Computed properties of Na4CaCS (P-6m2)

This crystal was derived from Na4SrCS (P-6m2; itself a randomly generated crystal) by replacing Sr by Ca.

We optimised the atoms and lattice with plane-wave PBEsol in GPAW, keeping the symmetry. For comparison we relaxed it with the machine-learned potential SevenNet-l3i5.

Computing times, on virtual CPUs of a shared server
Method | k-points | One run
PBEsol (GPAW) | 9×9×4 | 2.4 min on 2 CPUs
r2SCAN (VASP) | 9×9×4 | not given
SevenNet-l3i5 | n/a | under 1 s on 1 CPU
One run is the wall time to compute the 7-atom cell from scratch, at fixed geometry with those k-points, plus any analysis of its bands, orbitals and charges, which differs between methods.

The density of states is a broadened average over interpolated bands, and can be 20% or more from the value at the Fermi level itself. The orbitals' densities at the program's own Fermi level add up to more than the PBEsol density of states. Two such values in three are over 10% too low, and some by half. The formation energy's elemental references include diamond-cubic C and the S8 molecule.

The crystal is hexagonal (P-6m2). Its primitive cell in JSON:
{"lattice_angstrom": [[4.4914, 0.0, 0.0], [-2.2457, 3.8897, 0.0], [0.0, 0.0, 8.5976]], "species": ["C", "Na", "Na", "Na", "Na", "S", "Ca"], "fractional": [[0.6667, 0.3333, 0.5], [0.6667, 0.3333, 0.8453], [0.3333, 0.6667, 0.6807], [0.3333, 0.6667, 0.3193], [0.6667, 0.3333, 0.1547], [0.3333, 0.6667, 0.0], [0.0, 0.0, 0.5]]}

Formation energy (eV/atom): PBEsol gives 0.043, SevenNet-l3i5 gives −0.025
Volume per atom (Å³): PBEsol gives 21.46, SevenNet-l3i5 gives 21.59
Bulk modulus (GPa): SevenNet-l3i5 gives 33
Density of states at E_F (states/eV per atom): PBEsol gives 0.12

It has no band gap in PBEsol.

At 0 K, SevenNet-l3i5 finds it unstable, with imaginary vibration in a supercell of 28 atoms (down to 74i cm⁻¹). In PBEsol it is unstable against its elements.